Relaxed structures from a DFT study of the I2 stacking fault on (0001) in a random wurtzite Ga0.833Al0.167N alloy

They can include metastable forms and reference structures, such as a clean host or a free molecule. Learned potentials proposed many of the starting structures, and made any amorphous part.

The alloy (Al12Ga60N72), relaxed in r2SCAN:
144
Lattice="9.5104 -5.4908 0 0 10.9817 0 0 1.8303 15.4783" pbc="T T T"
Ga 6.338 -1.84 0.311
Ga 1.575 0.907 0.34
Ga 4.753 0.914 0.321
Ga 7.941 0.924 0.319
Ga 0.008 3.667 0.331
Ga 3.173 3.676 0.312
Ga 6.343 3.667 0.312
Al 1.582 6.414 0.314
Ga 4.753 6.402 0.307
Ga 7.925 6.405 0.315
Al 0.006 9.146 0.326
Ga 3.151 9.143 0.325
N 1.586 6.399 2.209
N 0.039 9.171 2.228
N 6.334 -1.833 2.255
N 1.544 0.895 2.301
N 4.749 0.917 2.267
N 7.934 0.915 2.267
N 0.007 3.615 2.286
N 3.173 3.661 2.258
N 6.346 3.669 2.259
N 4.758 6.407 2.257
N 7.961 6.432 2.267
N 3.126 9.174 2.279
Ga 4.744 -0.919 2.899
Ga 7.929 -0.925 2.899
Al 0.001 1.824 2.895
Ga 3.155 1.828 2.905
Ga 6.342 1.833 2.9
Ga 1.586 4.58 2.905
Ga 4.757 4.575 2.912
Ga 7.945 4.583 2.885
Ga 0.018 7.331 2.891
Ga 3.16 7.322 2.895
Ga 6.348 7.318 2.899
Al 1.574 10.072 2.885
N 9.501 -3.658 4.794
N 4.752 -0.916 4.845
N 7.926 -0.92 4.843
N 6.347 1.83 4.844
N 7.925 4.572 4.833
N 0.048 7.298 4.849
N 3.133 7.298 4.849
N 6.331 7.314 4.841
N 1.582 10.07 4.784
N 3.168 1.88 4.858
N 1.626 4.602 4.868
N 4.722 4.554 4.864
Ga 6.338 -1.836 5.491
Ga 1.579 0.919 5.455
Ga 4.751 0.92 5.482
Ga 7.939 0.915 5.474
Ga 0.014 3.662 5.468
Al 3.166 3.669 5.469
Ga 6.338 3.66 5.488
Al 1.593 6.4 5.471
Ga 4.743 6.401 5.486
Ga 7.924 6.406 5.487
Ga 0.007 9.149 5.472
Ga 3.157 9.147 5.468
N 6.342 -1.883 7.44
N 9.509 -1.834 7.418
N 1.571 0.918 7.404
N 4.761 0.906 7.429
N 7.93 0.909 7.419
N 3.179 3.664 7.365
N 6.379 3.672 7.441
N 9.469 3.69 7.425
N 1.595 6.416 7.37
N 4.792 6.426 7.436
N 7.88 6.383 7.449
N 3.165 9.158 7.418
Ga 3.165 1.835 8.039
Ga 1.595 4.583 8.036
Ga 4.762 4.575 8.045
Al 7.919 4.583 8.046
Ga 0.008 7.33 8.04
Ga 1.573 10.071 8.05
Ga 9.489 -3.667 8.053
Ga 4.764 -0.93 8.076
Ga 7.918 -0.922 8.063
Ga 6.348 1.827 8.069
Ga 3.181 7.323 8.058
Al 6.339 7.312 8.058
N 7.916 4.576 9.947
N 9.493 -3.651 10.003
N 4.797 -0.943 10.042
N 7.886 -0.888 10.017
N 3.167 1.826 9.989
N 6.341 1.772 10.026
N 1.592 4.587 9.99
N 4.753 4.565 9.995
N 0.012 7.327 9.989
N 6.298 7.344 9.962
N 3.218 7.352 10.017
N 1.587 10.073 9.996
Ga 7.897 -2.737 10.639
Ga 3.184 -0.009 10.635
Ga 9.505 0.003 10.63
Ga 1.582 2.748 10.632
Ga 4.759 2.733 10.635
Ga 7.924 2.745 10.628
Ga 3.18 5.504 10.645
Ga 6.337 5.504 10.624
Ga 9.499 5.489 10.63
Ga 1.598 8.239 10.636
Al 4.77 8.239 10.646
Al 6.335 -0.014 10.651
N 7.882 -2.726 12.597
N 6.339 -0.055 12.553
N 3.167 -0.008 12.586
N 1.583 2.748 12.58
N 4.754 2.737 12.583
N 7.927 2.748 12.581
N 0.009 5.494 12.579
N 3.213 5.518 12.603
N 6.305 5.516 12.584
N 9.497 5.493 12.576
N 1.589 8.239 12.581
N 4.799 8.21 12.56
Al 6.329 -1.839 13.207
Ga 9.5 -1.831 13.217
Ga 1.579 0.913 13.227
Ga 4.763 0.901 13.216
Ga 7.917 0.904 13.211
Ga 3.171 3.668 13.224
Ga 6.336 3.671 13.214
Ga 1.594 6.409 13.229
Al 4.764 6.42 13.208
Ga 7.915 6.412 13.228
Ga 3.19 9.136 13.219
Ga 0.005 9.155 13.237
N 6.337 -1.836 15.105
N 4.763 6.408 15.104
N 4.744 0.907 15.162
N 7.927 0.918 15.16
N 0.002 3.668 15.161
N 3.159 3.661 15.172
N 6.344 3.66 15.161
N 7.969 6.382 15.183
N 1.582 6.456 15.181
N 3.136 9.127 15.174
N 0.042 9.178 15.197
N 1.544 11.879 15.178

The alloy (Al12Ga60N72), relaxed in r2SCAN:
144
Lattice="9.5104 -5.4908 0 0 10.9817 0 1.5851 -0.9151 15.478" pbc="T T T"
Ga 7.925 -4.576 0.315
Ga 6.338 -1.841 0.311
Ga 9.518 -1.825 0.332
Ga 1.576 0.906 0.34
Ga 4.754 0.913 0.322
Ga 7.941 0.923 0.319
Ga 3.173 3.676 0.311
Ga 6.343 3.668 0.312
Al 9.518 3.654 0.325
Al 1.582 6.413 0.314
Ga 4.753 6.403 0.307
Ga 3.152 9.142 0.326
N 9.55 3.68 2.228
N 1.586 6.399 2.21
N 7.961 -4.549 2.267
N 9.518 -1.876 2.287
N 6.333 -1.833 2.256
N 1.545 0.895 2.3
N 4.748 0.917 2.269
N 7.934 0.914 2.267
N 3.173 3.661 2.257
N 6.346 3.67 2.26
N 4.758 6.408 2.257
N 3.126 9.174 2.281
Ga 6.349 -3.664 2.9
Al 9.512 -3.667 2.895
Ga 4.745 -0.919 2.9
Ga 7.928 -0.925 2.899
Ga 3.154 1.83 2.905
Ga 6.343 1.833 2.899
Ga 9.527 1.841 2.891
Ga 1.587 4.579 2.905
Ga 4.757 4.576 2.912
Ga 7.946 4.583 2.884
Ga 3.16 7.322 2.896
Al 1.572 10.072 2.885
N 9.503 -3.659 4.793
N 1.578 -0.91 4.785
N 4.752 -0.917 4.847
N 7.925 -0.922 4.844
N 6.349 1.831 4.844
N 9.555 1.808 4.849
N 7.927 4.573 4.831
N 6.332 7.312 4.841
N 3.166 1.883 4.859
N 1.627 4.6 4.868
N 4.723 4.557 4.863
N 3.133 7.296 4.85
Ga 7.926 -4.576 5.487
Ga 6.339 -1.839 5.494
Ga 9.526 -1.832 5.466
Ga 1.579 0.92 5.459
Ga 4.75 0.924 5.476
Ga 7.938 0.911 5.477
Al 3.17 3.673 5.473
Ga 6.339 3.664 5.486
Ga 9.515 3.658 5.476
Al 1.589 6.398 5.467
Ga 4.745 6.402 5.49
Ga 3.152 9.148 5.463
N 6.34 -1.889 7.445
N 9.513 -1.838 7.413
N 1.574 0.922 7.411
N 4.759 0.913 7.42
N 7.925 0.899 7.425
N 3.188 3.673 7.372
N 6.381 3.68 7.436
N 9.464 3.689 7.431
N 1.585 6.414 7.363
N 4.796 6.433 7.442
N 7.887 6.382 7.447
N 3.154 9.158 7.411
Ga 4.756 -0.926 8.05
Ga 3.17 1.843 8.042
Ga 9.511 1.835 8.044
Ga 1.594 4.582 8.031
Ga 3.17 7.321 8.041
Ga 9.491 -3.667 8.062
Ga 7.922 -0.936 8.067
Ga 6.346 1.835 8.056
Ga 4.772 4.584 8.059
Al 7.918 4.586 8.055
Al 6.351 7.305 8.07
Ga 1.568 10.072 8.054
N 9.471 -3.636 10.016
N 7.926 -0.976 10.025
N 1.57 -0.905 10.004
N 4.755 -0.924 9.998
N 3.174 1.842 9.995
N 6.342 1.822 10.003
N 9.504 1.829 9.996
N 1.594 4.582 9.982
N 4.803 4.605 10.018
N 7.885 4.6 9.96
N 3.171 7.324 9.99
N 6.385 7.29 9.985
Al 7.914 -2.766 10.641
Ga 3.17 0.003 10.634
Ga 6.346 -0.012 10.637
Ga 9.507 -0.008 10.635
Ga 1.577 2.749 10.629
Ga 4.764 2.759 10.647
Ga 7.92 2.764 10.634
Ga 3.181 5.492 10.632
Al 6.356 5.499 10.637
Ga 9.485 5.498 10.639
Ga 1.583 8.238 10.637
Ga 4.775 8.218 10.625
N 7.919 -2.803 12.545
N 3.17 0.004 12.582
N 6.34 -0.006 12.585
N 9.51 0 12.587
N 1.591 2.75 12.578
N 4.797 2.776 12.604
N 7.889 2.775 12.592
N 3.172 5.494 12.579
N 6.383 5.469 12.552
N 9.468 5.511 12.597
N 1.576 8.24 12.582
N 4.755 8.225 12.578
Ga 6.347 -1.845 13.213
Ga 9.497 -1.845 13.211
Ga 1.575 0.915 13.217
Ga 4.757 0.925 13.225
Ga 7.921 0.928 13.217
Ga 3.176 3.664 13.229
Al 6.347 3.679 13.208
Ga 9.502 3.668 13.23
Ga 1.589 6.409 13.238
Ga 4.774 6.39 13.217
Al 7.914 6.398 13.205
Ga 3.169 9.15 13.227
N 6.347 3.664 15.104
N 7.922 6.399 15.103
N 6.329 -1.84 15.161
N 9.51 -1.83 15.16
N 1.588 0.922 15.161
N 4.745 0.916 15.172
N 7.93 0.914 15.163
N 9.556 3.636 15.185
N 3.166 3.71 15.18
N 1.627 6.432 15.198
N 4.721 6.381 15.172
N 3.132 9.132 15.177

The alloy (Al12Ga60N72), relaxed in r2SCAN:
144
Lattice="9.5104 -5.4908 0 0 10.9817 0 -1.5851 -0.9151 15.4782" pbc="T T T"
Ga 7.925 -4.576 0.315
Ga 3.152 -1.839 0.325
Ga 6.338 -1.842 0.311
Ga 1.575 0.907 0.34
Ga 4.752 0.912 0.322
Ga 7.941 0.923 0.32
Ga 0.008 3.666 0.332
Ga 3.171 3.675 0.311
Ga 6.343 3.668 0.312
Al 1.58 6.413 0.313
Ga 4.753 6.403 0.307
Al 0.006 9.146 0.325
N 1.586 6.398 2.208
N 0.039 9.171 2.228
N 7.961 -4.549 2.267
N 3.126 -1.808 2.279
N 6.334 -1.833 2.256
N 1.544 0.894 2.301
N 4.748 0.917 2.268
N 7.935 0.915 2.269
N 0.008 3.614 2.287
N 3.172 3.661 2.256
N 6.346 3.67 2.26
N 4.758 6.408 2.256
Ga 6.349 -3.664 2.9
Al 1.574 -0.91 2.885
Ga 4.744 -0.919 2.9
Ga 7.929 -0.925 2.899
Al 0.001 1.824 2.896
Ga 3.154 1.829 2.906
Ga 6.342 1.833 2.899
Ga 1.587 4.58 2.905
Ga 4.756 4.576 2.911
Ga 7.945 4.583 2.885
Ga 0.018 7.331 2.892
Ga 3.16 7.322 2.894
N 6.331 -3.669 4.842
N 1.582 -0.913 4.784
N 4.75 -0.918 4.847
N 7.928 -0.92 4.844
N -0.007 1.833 4.795
N 6.346 1.832 4.845
N 7.925 4.574 4.833
N 0.048 7.299 4.849
N 3.133 7.295 4.849
N 3.168 1.881 4.858
N 1.627 4.602 4.867
N 4.72 4.555 4.862
Ga 7.926 -4.574 5.487
Ga 3.155 -1.839 5.469
Ga 6.339 -1.836 5.489
Ga 1.581 0.917 5.456
Ga 4.75 0.92 5.48
Ga 7.938 0.916 5.472
Ga 0.019 3.662 5.469
Al 3.167 3.67 5.471
Ga 6.336 3.665 5.487
Al 1.593 6.398 5.472
Ga 4.742 6.401 5.487
Ga 0.006 9.149 5.472
N 7.885 -4.593 7.45
N 6.344 -1.881 7.437
N 3.16 -1.835 7.419
N 1.576 0.914 7.405
N 4.76 0.904 7.428
N 7.926 0.913 7.417
N 0.009 3.658 7.419
N 3.181 3.665 7.368
N 6.375 3.684 7.44
N 1.592 6.414 7.371
N 4.793 6.429 7.437
N -0.045 9.182 7.425
Ga 7.924 -0.922 8.05
Ga 3.167 1.835 8.041
Ga 1.601 4.584 8.049
Al 7.918 4.588 8.045
Ga 0.005 7.331 8.039
Al 6.342 -3.667 8.057
Ga 1.572 -0.916 8.051
Ga 4.759 -0.934 8.066
Ga -0.012 1.824 8.054
Ga 6.343 1.837 8.057
Ga 4.757 4.581 8.056
Ga 3.178 7.313 8.068
N 7.912 4.586 9.946
N 6.301 -3.637 9.961
N 4.754 -0.976 10.024
N 1.584 -0.924 9.998
N 7.931 -0.91 9.997
N 0.003 1.838 10.004
N 3.168 1.825 9.992
N 6.329 1.83 10.006
N 1.635 4.608 10.009
N 4.709 4.596 10.011
N 0.006 7.326 9.988
N 3.21 7.29 10.035
Al 4.756 -2.768 10.637
Ga 7.91 -2.747 10.627
Ga -0.007 -0.004 10.629
Ga 3.175 -0.011 10.633
Ga 6.334 -0.008 10.642
Ga 1.592 2.761 10.643
Ga 4.744 2.757 10.646
Ga 7.924 2.755 10.625
Ga 0.011 5.494 10.631
Ga 6.325 5.503 10.624
Ga 1.601 8.224 10.638
Al 3.178 5.496 10.655
N 4.757 -2.803 12.543
N 7.93 -2.744 12.576
N -0.003 0.001 12.577
N 3.171 -0.006 12.582
N 6.34 0.001 12.593
N 1.627 2.776 12.601
N 4.717 2.771 12.602
N 7.918 2.754 12.573
N 0.004 5.496 12.578
N 3.211 5.467 12.566
N 6.304 5.514 12.585
N 1.584 8.228 12.587
Ga 7.917 -4.576 13.217
Ga 3.182 -1.846 13.211
Ga 6.33 -1.844 13.214
Ga 1.586 0.923 13.22
Ga 4.751 0.925 13.223
Ga 7.93 0.922 13.235
Ga 0.006 3.665 13.225
Al 3.176 3.677 13.214
Ga 6.332 3.67 13.225
Ga 1.603 6.391 13.223
Al 4.747 6.396 13.202
Ga -0.002 9.151 13.23
N 3.175 3.662 15.108
N 4.753 6.399 15.101
N 7.928 -4.569 15.161
N 3.16 -1.841 15.159
N 6.341 -1.83 15.162
N 1.573 0.914 15.169
N 4.758 0.913 15.167
N 6.385 3.637 15.182
N -0.005 3.71 15.178
N -1.544 6.434 15.196
N 1.55 6.381 15.176
N -0.04 9.133 15.179

The alloy (Al12Ga60N72), relaxed in r2SCAN:
144
Lattice="9.5104 -5.4908 0 0 10.9817 0 1.5851 0.9151 15.4777" pbc="T T T"
Ga 6.338 -1.84 0.307
Ga 9.525 -1.821 0.329
Ga 1.576 0.906 0.339
Ga 4.752 0.908 0.318
Ga 7.942 0.925 0.322
Ga 3.172 3.674 0.309
Ga 6.341 3.665 0.308
Al 9.515 3.655 0.332
Al 1.582 6.415 0.316
Ga 4.751 6.401 0.3
Ga 7.927 6.406 0.314
Ga 3.149 9.139 0.323
N 9.55 3.681 2.232
N 1.586 6.399 2.209
N 9.521 -1.875 2.285
N 6.334 -1.832 2.252
N 1.546 0.894 2.3
N 4.748 0.916 2.265
N 7.935 0.916 2.269
N 3.173 3.661 2.254
N 6.345 3.67 2.257
N 4.757 6.408 2.251
N 7.962 6.433 2.266
N 3.126 9.172 2.278
Al 9.512 -3.666 2.893
Ga 4.744 -0.92 2.897
Ga 7.93 -0.925 2.895
Ga 3.155 1.829 2.904
Ga 6.342 1.833 2.898
Ga 9.528 1.84 2.893
Ga 1.588 4.579 2.905
Ga 4.756 4.576 2.908
Ga 7.944 4.584 2.884
Ga 3.161 7.322 2.894
Ga 6.348 7.318 2.894
Al 1.574 10.072 2.885
N 9.502 -3.659 4.792
N 4.751 -0.916 4.844
N 7.926 -0.921 4.84
N 6.347 1.832 4.843
N 9.557 1.807 4.85
N 7.926 4.574 4.832
N 3.132 7.296 4.848
N 6.331 7.313 4.836
N 1.582 10.069 4.784
N 3.167 1.882 4.857
N 1.626 4.601 4.867
N 4.721 4.556 4.86
Ga 6.338 -1.838 5.486
Ga 9.524 -1.831 5.465
Ga 1.58 0.919 5.454
Ga 4.75 0.922 5.477
Ga 7.938 0.913 5.473
Al 3.167 3.671 5.471
Ga 6.337 3.666 5.484
Ga 9.517 3.658 5.472
Al 1.592 6.398 5.47
Ga 4.744 6.402 5.484
Ga 7.923 6.407 5.486
Ga 3.156 9.145 5.466
N 6.34 -1.885 7.434
N 9.508 -1.839 7.413
N 1.576 0.917 7.404
N 4.761 0.911 7.423
N 7.926 0.906 7.42
N 3.18 3.67 7.369
N 6.379 3.685 7.436
N 9.469 3.689 7.426
N 1.59 6.412 7.368
N 4.794 6.431 7.432
N 7.88 6.386 7.449
N 3.164 9.152 7.417
Ga 3.167 1.839 8.041
Ga 9.515 1.836 8.043
Ga 1.588 4.579 8.038
Al 7.922 4.587 8.049
Ga 9.492 -3.671 8.054
Ga 4.763 -0.927 8.063
Ga 7.917 -0.929 8.06
Ga 6.346 1.841 8.056
Ga 4.763 4.585 8.052
Ga 3.176 7.316 8.055
Al 6.34 7.314 8.065
Ga 1.576 10.068 8.052
N 7.926 4.585 9.948
N 9.5 -3.666 10
N 4.798 -0.94 10.016
N 7.881 -0.942 10.011
N 3.172 1.836 9.989
N 6.339 1.842 10.003
N 9.515 1.826 9.99
N 1.575 4.574 9.989
N 4.753 4.625 10.004
N 3.209 7.295 10.01
N 6.299 7.341 9.974
N 1.596 10.061 9.996
Al 6.339 -1.852 10.623
Ga 9.496 -1.832 10.637
Ga 1.585 0.916 10.631
Ga 4.757 0.907 10.63
Ga 7.922 0.906 10.627
Ga 3.174 3.672 10.628
Ga 6.339 3.679 10.629
Ga 9.506 3.665 10.625
Ga 1.595 6.408 10.634
Al 4.769 6.414 10.618
Ga 7.9 6.411 10.633
Ga 3.185 9.141 10.632
N 6.383 -1.864 12.532
N 4.804 6.382 12.526
N 9.467 -1.855 12.592
N 1.581 0.917 12.577
N 4.756 0.914 12.58
N 7.924 0.917 12.576
N 3.167 3.667 12.577
N 6.343 3.712 12.587
N 9.511 3.666 12.576
N 1.588 6.409 12.583
N 7.886 6.426 12.602
N 3.183 9.146 12.579
Al 7.918 -2.755 13.201
Ga 3.165 -0.001 13.226
Ga 6.342 -0.025 13.2
Ga 9.51 -0.008 13.217
Ga 1.577 2.752 13.214
Ga 4.76 2.752 13.214
Ga 7.918 2.751 13.211
Ga 3.192 5.505 13.209
Al 6.343 5.501 13.199
Ga 9.498 5.5 13.222
Ga 1.59 8.244 13.233
Ga 4.776 8.22 13.2
N 7.924 -2.754 15.1
N 6.343 5.489 15.095
N 6.325 -0.016 15.152
N 9.516 0.004 15.165
N 4.745 2.744 15.165
N 7.928 2.74 15.159
N 1.59 2.755 15.159
N 3.173 5.547 15.167
N 9.554 5.466 15.18
N 4.717 8.21 15.16
N 1.627 8.265 15.197
N 3.126 10.961 15.178

The alloy (Al12Ga60N72), relaxed in r2SCAN:
144
Lattice="9.5104 -5.4908 0 0 10.9817 0 -1.5851 0.9151 15.4775" pbc="T T T"
Ga 7.93 -4.578 0.313
Ga 6.339 -1.843 0.304
Ga 1.575 0.909 0.334
Ga 4.753 0.912 0.323
Ga 7.943 0.919 0.317
Ga 0.012 3.666 0.328
Ga 3.176 3.677 0.309
Ga 6.347 3.664 0.31
Al 1.58 6.414 0.324
Ga 4.754 6.403 0.299
Al 0.004 9.145 0.328
Ga 3.146 9.144 0.329
N 1.584 6.399 2.215
N 0.038 9.172 2.229
N 7.963 -4.549 2.264
N 6.333 -1.833 2.25
N 1.544 0.895 2.297
N 4.748 0.918 2.268
N 7.934 0.914 2.265
N 0.008 3.614 2.284
N 3.173 3.662 2.254
N 6.347 3.67 2.258
N 4.758 6.408 2.251
N 3.124 9.175 2.282
Ga 6.349 -3.664 2.894
Al 1.572 -0.908 2.885
Ga 4.744 -0.919 2.897
Ga 7.928 -0.926 2.895
Al 0.001 1.824 2.894
Ga 3.154 1.83 2.903
Ga 6.343 1.832 2.899
Ga 1.587 4.578 2.905
Ga 4.757 4.577 2.908
Ga 7.945 4.584 2.885
Ga 0.015 7.331 2.893
Ga 3.161 7.322 2.894
N 1.581 -0.912 4.784
N 4.751 -0.917 4.844
N 7.925 -0.921 4.84
N -0.008 1.831 4.793
N 6.348 1.832 4.844
N 7.927 4.574 4.833
N 0.046 7.298 4.849
N 3.133 7.296 4.848
N 6.332 7.313 4.836
N 3.167 1.882 4.856
N 1.626 4.6 4.868
N 4.721 4.556 4.859
Ga 7.923 -4.574 5.487
Ga 6.338 -1.838 5.487
Ga 1.581 0.919 5.455
Ga 4.75 0.923 5.476
Ga 7.939 0.913 5.474
Ga 0.014 3.66 5.465
Al 3.168 3.672 5.471
Ga 6.337 3.665 5.485
Al 1.592 6.398 5.469
Ga 4.744 6.402 5.483
Ga 0.007 9.148 5.473
Ga 3.156 9.145 5.465
N 6.339 -1.885 7.435
N 1.578 0.916 7.405
N 4.76 0.912 7.422
N 7.927 0.905 7.422
N -0.002 3.654 7.413
N 3.184 3.671 7.369
N 6.378 3.685 7.436
N 1.59 6.413 7.366
N 4.793 6.431 7.432
N -0.039 9.178 7.427
N 3.162 9.152 7.414
N 7.881 6.386 7.451
Ga 3.168 1.842 8.043
Ga 1.591 4.58 8.035
Al 7.923 4.584 8.045
Ga 0.007 7.324 8.046
Ga 4.76 -0.926 8.06
Ga 7.916 -0.93 8.063
Ga -0.015 1.821 8.051
Ga 6.347 1.839 8.054
Ga 4.764 4.587 8.057
Ga 3.175 7.316 8.055
Al 6.337 7.313 8.066
Ga 1.578 10.068 8.055
N 7.929 4.579 9.942
N 1.599 -0.92 10.002
N 4.791 -0.937 10.011
N 7.877 -0.946 10.017
N -0.006 1.828 9.996
N 3.174 1.842 9.993
N 6.341 1.836 9.999
N 1.581 4.575 9.982
N 4.759 4.629 10.013
N 0.008 7.311 9.995
N 3.207 7.297 10.007
N 6.295 7.34 9.976
Al 6.329 -1.852 10.621
Ga 1.586 0.918 10.633
Ga 4.757 0.908 10.627
Ga 7.924 0.904 10.633
Ga -0.008 3.664 10.628
Ga 3.177 3.677 10.637
Ga 6.345 3.673 10.624
Ga 1.6 6.404 10.639
Al 4.763 6.419 10.63
Ga 7.903 6.409 10.61
Ga 3.186 9.14 10.64
Ga -0.004 9.153 10.623
N 6.292 -1.863 12.528
N 4.721 6.428 12.548
N 1.584 0.918 12.582
N 4.749 0.917 12.576
N 7.926 0.914 12.582
N -0.005 3.668 12.578
N 3.171 3.712 12.592
N 6.345 3.665 12.576
N 1.628 6.383 12.593
N 7.915 6.405 12.561
N 0.007 9.149 12.572
N 3.207 9.124 12.597
Ga 7.909 -2.739 13.197
Ga 3.168 -0.012 13.216
Ga 6.335 -0.022 13.2
Ga 7.93 2.749 13.233
Ga 1.588 2.757 13.217
Ga 4.751 2.751 13.21
Ga 0.011 5.5 13.225
Al 3.188 5.504 13.199
Ga 6.324 5.501 13.213
Ga 1.594 8.227 13.221
Al 4.758 8.22 13.193
Ga -0.01 10.984 13.219
N 7.928 -2.737 15.146
N 3.183 5.491 15.096
N 4.76 8.224 15.094
N 3.155 -0.01 15.164
N 6.345 -0.004 15.153
N 1.577 2.747 15.167
N 4.761 2.74 15.158
N 0.001 5.545 15.179
N 6.385 5.466 15.172
N 1.544 8.214 15.178
N -1.543 8.263 15.197
N -0.045 10.964 15.173

The alloy (Al12Ga60N72), relaxed in r2SCAN:
144
Lattice="9.5104 -5.4908 0 0 10.9817 0 0 -1.8303 15.4777" pbc="T T T"
Ga 7.925 -4.577 0.314
Ga 3.151 -1.837 0.322
Ga 6.338 -1.839 0.304
Ga 1.573 0.908 0.338
Ga 4.752 0.91 0.317
Ga 7.944 0.924 0.318
Ga 0.009 3.67 0.328
Ga 3.171 3.674 0.313
Ga 6.345 3.66 0.308
Al 1.584 6.416 0.321
Ga 4.752 6.401 0.303
Al 0.007 9.146 0.333
N 6.333 -1.832 2.25
N 1.587 6.399 2.213
N 0.04 9.171 2.232
N 7.961 -4.55 2.265
N 3.126 -1.807 2.277
N 1.544 0.894 2.3
N 4.748 0.916 2.263
N 7.935 0.914 2.266
N 0.007 3.615 2.284
N 3.172 3.66 2.257
N 6.346 3.667 2.256
N 4.757 6.407 2.253
Ga 6.348 -3.664 2.895
Al 1.574 -0.91 2.885
Ga 4.745 -0.919 2.897
Ga 7.928 -0.925 2.896
Al 0 1.824 2.894
Ga 3.154 1.828 2.903
Ga 6.342 1.831 2.897
Ga 1.586 4.578 2.905
Ga 4.757 4.575 2.907
Ga 7.944 4.583 2.884
Ga 0.017 7.33 2.893
Ga 3.162 7.323 2.894
N 6.331 -3.668 4.837
N 9.501 -3.659 4.793
N 1.582 -0.912 4.784
N 4.751 -0.916 4.844
N 7.926 -0.921 4.841
N 6.347 1.832 4.842
N 7.926 4.574 4.832
N 0.047 7.298 4.85
N 3.133 7.297 4.848
N 3.168 1.881 4.856
N 1.626 4.6 4.867
N 4.721 4.556 4.859
Ga 7.923 -4.575 5.486
Ga 3.156 -1.836 5.466
Ga 6.338 -1.837 5.488
Ga 1.58 0.919 5.454
Ga 4.75 0.923 5.477
Ga 7.938 0.914 5.474
Ga 0.014 3.66 5.466
Al 3.168 3.671 5.47
Ga 6.337 3.665 5.484
Al 1.592 6.398 5.47
Ga 4.744 6.402 5.483
Ga 0.006 9.148 5.472
N 6.339 -1.883 7.436
N 3.163 -1.828 7.417
N 1.575 0.917 7.404
N 4.762 0.913 7.423
N 7.926 0.906 7.421
N -0.001 3.653 7.414
N 3.183 3.669 7.368
N 6.377 3.684 7.434
N 9.468 3.688 7.426
N 1.591 6.412 7.367
N 4.794 6.43 7.432
N 7.88 -4.596 7.451
Ga 3.168 1.839 8.041
Ga 1.593 4.578 8.037
Al 7.919 4.584 8.047
Ga 0.006 7.325 8.042
Al 6.338 -3.668 8.063
Ga 9.493 -3.67 8.054
Ga 1.575 -0.912 8.051
Ga 4.76 -0.923 8.062
Ga 7.918 -0.928 8.06
Ga 6.347 1.841 8.059
Ga 4.764 4.584 8.054
Ga 3.177 7.317 8.055
N 7.92 4.578 9.945
N 9.498 -3.664 10.001
N 6.297 -3.637 9.972
N 1.592 -0.917 9.997
N 4.792 -0.932 10.015
N 7.884 -0.942 10.012
N 3.172 1.835 9.988
N 6.342 1.84 10.006
N 1.586 4.573 9.988
N 4.757 4.625 10.007
N 0.008 7.314 9.99
N 3.211 7.298 10.01
Ga 7.895 -4.574 10.62
Ga 3.181 -1.837 10.631
Al 6.335 -1.846 10.611
Ga 9.503 -1.827 10.632
Ga 1.583 0.919 10.632
Ga 4.757 0.913 10.638
Ga 7.927 0.905 10.633
Ga 3.182 3.668 10.637
Ga 6.338 3.675 10.641
Ga 9.502 3.663 10.62
Ga 1.599 6.406 10.632
Al 4.769 6.415 10.619
N 6.338 -1.833 12.512
N 4.799 6.378 12.53
N 7.874 -4.604 12.579
N 3.169 -1.83 12.581
N 1.579 0.921 12.58
N 7.931 0.915 12.582
N 4.755 0.962 12.593
N 3.216 3.635 12.591
N 0.004 3.663 12.582
N 6.305 3.68 12.609
N 9.5 3.661 12.568
N 1.6 6.402 12.579
Ga 9.495 -5.485 13.207
Ga 4.763 -2.762 13.191
Ga 7.916 -2.753 13.199
Ga 3.171 0.007 13.219
Ga 6.335 -0.007 13.198
Al 4.766 2.748 13.211
Ga 1.597 2.755 13.224
Ga 7.914 2.75 13.225
Ga 0.01 5.496 13.237
Ga 3.194 5.484 13.209
Al 6.33 5.481 13.202
Ga 1.578 8.238 13.222
N 4.743 -2.756 15.145
N 6.345 -0.01 15.149
N 4.763 2.741 15.105
N 6.338 5.484 15.1
N 7.927 -2.74 15.152
N 0.001 0.01 15.154
N 3.159 0 15.168
N 7.972 2.719 15.183
N 1.584 2.801 15.179
N 0.045 5.52 15.199
N 3.135 5.471 15.169
N 1.541 8.219 15.176
